Relaxed structures: Pm-3m Cu3Au(100) on Cmce Bi2TeO6(010)

2 cells of Cu3Au(100) on 1 of Bi2TeO6(010), with [01-1] along [100]; the film is strained by +2.0% and +1.8% in the plane and −2.5% along its normal. The learned potential PET-MAD placed the film on the substrate, for up to three pairs of terminations. DFT then relaxed up to 6 Å on each side of the interface, with the rest of the substrate held and the rest of the film rigid, and the same atoms of each slab alone.

The interface (8 Au, 12 Bi, 24 Cu, 36 O and 6 Te atoms), relaxed in r2SCAN+rVV10:
86
Lattice="5.362 0 0 0 5.3732 0 0 0 53.76" pbc="T T F"
O 1.271 0.973 7.433
O 3.954 1.718 7.431
Bi 2.907 0.309 8.482
Bi 0.225 2.377 8.49
O 5.21 0.562 9.755
O 2.529 2.119 9.758
O 4.227 3.772 11.074
O 1.545 4.286 11.073
Te 5.325 0.004 11.564
Te 2.643 2.679 11.565
O 3.744 1.099 12.031
O 1.063 1.587 12.028
O 2.681 3.08 13.402
O 0 4.98 13.402
Bi 0 2.739 14.416
Bi 2.681 5.321 14.416
O 1.341 1.343 15.722
O 4.021 1.343 15.722
O 1.341 4.03 15.683
O 4.021 4.03 15.683
Bi 0 0.052 16.989
Bi 2.681 2.635 16.989
O 2.681 0.393 18.003
O 0 2.293 18.003
O 1.341 4.03 19.384
O 4.021 4.03 19.384
Te 2.681 0 19.825
Te 0 2.687 19.825
O 1.341 1.343 20.267
O 4.021 1.343 20.267
O 0 3.08 21.647
O 2.681 4.98 21.647
Bi 2.681 2.739 22.661
Bi 0 5.321 22.661
O 1.341 4.03 23.929
O 4.021 4.03 23.929
O 1.341 1.343 23.967
O 4.021 1.343 23.967
Bi 2.681 0.052 25.235
Bi 0 2.635 25.235
O 0 0.393 26.249
O 2.681 2.293 26.249
O 4.358 3.746 27.76
O 1.676 4.311 27.758
Te 0.049 0.003 28.098
Te 2.73 2.681 28.098
O 3.839 1.092 28.627
O 1.158 1.592 28.626
O 2.88 3.218 30.018
O 0.199 4.841 30.02
Bi 5.078 2.911 30.987
Bi 2.398 5.144 31.009
O 1.192 3.934 32.299
O 3.875 4.1 32.298
Cu 1.198 0.023 33.703
Cu 3.971 0.122 33.685
Cu 1.234 2.541 33.694
Cu 3.856 2.635 33.701
Au 2.567 1.301 35.495
Cu 5.247 1.329 35.476
Cu 2.562 3.999 35.548
Au 5.242 4.001 35.511
Cu 1.228 2.65 37.315
Cu 3.903 2.648 37.316
Cu 1.225 5.344 37.317
Cu 3.907 5.343 37.317
Au 2.566 1.308 39.13
Cu 5.247 1.308 39.13
Cu 2.566 3.995 39.13
Au 5.247 3.995 39.13
Cu 1.225 2.651 40.945
Cu 3.906 2.651 40.945
Cu 1.225 5.338 40.945
Cu 3.906 5.338 40.945
Au 2.567 1.308 42.738
Au 5.248 3.995 42.738
Cu 5.247 1.309 42.75
Cu 2.566 3.995 42.75
Cu 1.232 2.655 44.556
Cu 3.905 2.652 44.556
Cu 1.224 5.339 44.556
Cu 3.913 5.342 44.556
Cu 5.25 1.31 46.224
Cu 2.569 3.996 46.224
Au 2.567 1.307 46.366
Au 5.248 3.994 46.366

The strained slab of Pm-3m Cu3Au(100) alone (8 Au and 24 Cu atoms), relaxed in r2SCAN+rVV10:
32
Lattice="5.362 0 0 0 5.3732 0 0 0 25.92" pbc="T T F"
Cu 3.921 2.646 6.65
Cu 1.24 2.645 6.65
Cu 1.24 5.332 6.65
Cu 3.921 5.332 6.65
Au 2.581 1.302 8.393
Cu 5.262 1.302 8.39
Cu 2.581 3.989 8.39
Au 5.262 3.989 8.393
Cu 1.24 2.646 10.21
Cu 3.921 2.646 10.21
Cu 1.24 5.333 10.21
Cu 3.921 5.332 10.21
Au 2.581 1.303 12.028
Cu 5.262 1.303 12.028
Cu 2.581 3.989 12.028
Au 5.262 3.989 12.028
Cu 1.241 2.646 13.844
Cu 3.922 2.646 13.844
Cu 1.241 5.333 13.844
Cu 3.922 5.333 13.844
Au 2.582 1.302 15.636
Cu 5.263 1.303 15.649
Cu 2.581 3.99 15.649
Au 5.263 3.989 15.636
Cu 1.247 2.65 17.455
Cu 3.921 2.647 17.455
Cu 1.24 5.334 17.455
Cu 3.928 5.336 17.455
Cu 5.265 1.304 19.123
Cu 2.584 3.991 19.123
Au 2.582 1.302 19.265
Au 5.263 3.988 19.265

The interface (8 Au, 12 Bi, 24 Cu, 36 O and 6 Te atoms), relaxed in r2SCAN+rVV10:
86
Lattice="5.362 0 0 0 5.3732 0 0 0 53.76" pbc="T T F"
O 1.271 0.973 7.319
O 3.954 1.718 7.317
Bi 2.907 0.309 8.367
Bi 0.225 2.377 8.376
O 5.21 0.562 9.641
O 2.529 2.119 9.644
O 4.227 3.772 10.959
O 1.545 4.286 10.959
Te 5.325 0.004 11.45
Te 2.643 2.679 11.451
O 3.744 1.099 11.917
O 1.063 1.587 11.914
O 2.681 3.08 13.287
O 0 4.98 13.287
Bi 0 2.739 14.302
Bi 2.681 5.321 14.302
O 1.341 1.343 15.607
O 4.021 1.343 15.607
O 1.341 4.03 15.569
O 4.021 4.03 15.569
Bi 0 0.052 16.875
Bi 2.681 2.635 16.875
O 2.681 0.393 17.889
O 0 2.293 17.889
O 1.341 4.03 19.269
O 4.021 4.03 19.269
Te 2.681 0 19.711
Te 0 2.687 19.711
O 1.341 1.343 20.153
O 4.021 1.343 20.153
O 0 3.08 21.533
O 2.681 4.98 21.533
Bi 2.681 2.739 22.547
Bi 0 5.321 22.547
O 1.341 4.03 23.815
O 4.021 4.03 23.815
O 1.341 1.343 23.853
O 4.021 1.343 23.853
Bi 2.681 0.052 25.121
Bi 0 2.635 25.121
O 0 0.393 26.135
O 2.681 2.293 26.135
O 4.302 3.789 27.532
O 1.621 4.271 27.532
Te 2.72 2.699 27.97
Te 0.039 5.362 27.971
O 3.848 1.109 28.506
O 1.167 1.578 28.506
O 2.879 3.315 29.791
O 0.198 4.744 29.791
Bi 4.97 2.897 30.973
Bi 2.29 5.163 30.968
O 1.355 3.579 32.022
O 4.036 4.486 32.02
Au 1.358 0.136 33.86
Au 4.041 2.537 33.859
Cu 1.375 2.749 33.853
Cu 4.054 5.296 33.856
Cu 0.02 4.021 35.635
Cu 2.7 4.024 35.635
Cu 0.014 1.339 35.674
Cu 2.694 1.333 35.674
Cu 4.037 5.366 37.45
Cu 1.357 2.679 37.451
Au 4.035 2.688 37.478
Au 1.354 5.356 37.478
Cu 0.014 1.335 39.285
Cu 2.695 1.335 39.285
Cu 0.014 4.022 39.285
Cu 2.695 4.022 39.285
Cu 1.354 2.679 41.101
Au 4.035 2.679 41.101
Au 1.354 5.365 41.101
Cu 4.035 5.365 41.101
Cu 0.011 1.331 42.905
Cu 2.695 1.335 42.905
Cu 0.014 4.021 42.905
Cu 2.692 4.018 42.905
Cu 1.355 2.678 44.728
Au 4.037 2.678 44.722
Au 1.356 5.365 44.722
Cu 4.037 5.365 44.728
Cu 0.016 1.335 46.474
Cu 2.696 1.333 46.473
Cu 0.015 4.02 46.473
Cu 2.696 4.022 46.474

The strained slab of Pm-3m Cu3Au(100) alone (8 Au and 24 Cu atoms), relaxed in r2SCAN+rVV10:
32
Lattice="5.362 0 0 0 5.3732 0 0 0 25.92" pbc="T T F"
Au 4.048 2.679 6.64
Au 1.367 5.365 6.64
Cu 1.367 2.679 6.759
Cu 4.048 5.365 6.759
Cu 0.026 1.335 8.44
Cu 2.707 1.336 8.44
Cu 0.026 4.022 8.44
Cu 2.707 4.022 8.44
Cu 1.367 2.679 10.242
Cu 4.048 5.366 10.242
Au 4.048 2.679 10.262
Au 1.367 5.366 10.262
Cu 0.026 1.336 12.076
Cu 2.707 1.336 12.076
Cu 0.026 4.022 12.076
Cu 2.707 4.022 12.076
Cu 1.367 2.679 13.892
Au 4.048 2.679 13.892
Au 1.367 5.366 13.892
Cu 4.048 5.366 13.892
Cu 0.023 1.332 15.696
Cu 2.707 1.335 15.696
Cu 0.026 4.022 15.696
Cu 2.704 4.019 15.696
Cu 1.368 2.679 17.519
Au 4.049 2.679 17.513
Au 1.368 5.366 17.513
Cu 4.049 5.366 17.519
Cu 0.028 1.336 19.264
Cu 2.709 1.334 19.264
Cu 0.027 4.02 19.264
Cu 2.709 4.023 19.264
